Relaxed point defects in Ti3AlC4 (Pm-3m)

Each is one defect in a periodic cell, named by the atoms that it adds and removes. Nearby atoms may have rearranged, and its site needn't be the most stable one. Unless it was free, the lattice is the bulk crystal's, which may come from another functional.

One interstitial C atom (Al8C33Ti24), relaxed in r2SCAN with the lattice free:
65
Lattice="8.6583 0.034 0.034 0.034 8.6583 0.034 8.7263 8.7263 8.7263" pbc="T T T"
Al 4.391 0.029 0.027
C 4.358 2.176 0.033
Ti 6.487 2.182 0.044
Ti 2.296 2.294 0.042
C 6.536 4.321 0.046
Al 0.032 4.389 0.027
C 2.178 4.355 0.033
Ti 2.185 6.485 0.044
C 4.324 6.533 0.046
C 1.93 0.098 0.095
C 0.101 1.928 0.095
C 0.766 0.763 0.76
C 8.793 8.791 1.993
Ti 4.374 2.227 2.224
C 6.524 2.22 2.217
Ti 2.229 4.372 2.224
C 4.377 4.374 2.201
Ti 6.514 4.366 2.217
C 8.696 4.389 2.207
C 2.222 6.522 2.217
Ti 4.368 6.512 2.217
C 6.535 6.532 2.208
Ti 8.707 6.519 2.214
C 4.392 8.694 2.207
Ti 6.521 8.705 2.214
C 2.266 2.264 2.261
Ti 8.706 2.328 2.325
Ti 2.33 8.703 2.325
Al 4.395 4.392 4.39
C 6.546 4.378 4.375
Al 8.689 4.389 4.386
C 10.864 4.408 4.405
C 4.38 6.543 4.375
Ti 6.537 6.535 4.361
Ti 10.881 6.546 4.397
C 8.71 6.567 4.353
Al 4.391 8.686 4.386
C 6.57 8.707 4.353
C 10.871 8.728 4.42
C 4.411 10.862 4.405
Ti 6.548 10.878 4.397
C 8.73 10.868 4.42
Ti 10.922 10.919 4.437
Al 8.724 8.722 4.454
C 6.529 6.526 6.523
Ti 8.707 6.5 6.498
Ti 6.503 8.704 6.498
C 8.712 8.709 6.497
Ti 10.877 8.739 6.55
Ti 8.741 10.875 6.55
C 10.871 6.566 6.563
Ti 13.024 6.569 6.566
C 13.016 8.741 6.599
C 6.569 10.869 6.563
C 10.914 10.912 6.587
Ti 13.06 10.912 6.577
Ti 6.571 13.022 6.566
C 8.744 13.014 6.599
Ti 10.915 13.058 6.577
C 13.073 13.07 6.608
Al 8.392 8.389 8.387
C 15.161 8.743 8.74
C 8.746 15.158 8.74
Al 13.083 13.081 8.751
Ti 15.195 15.193 8.769
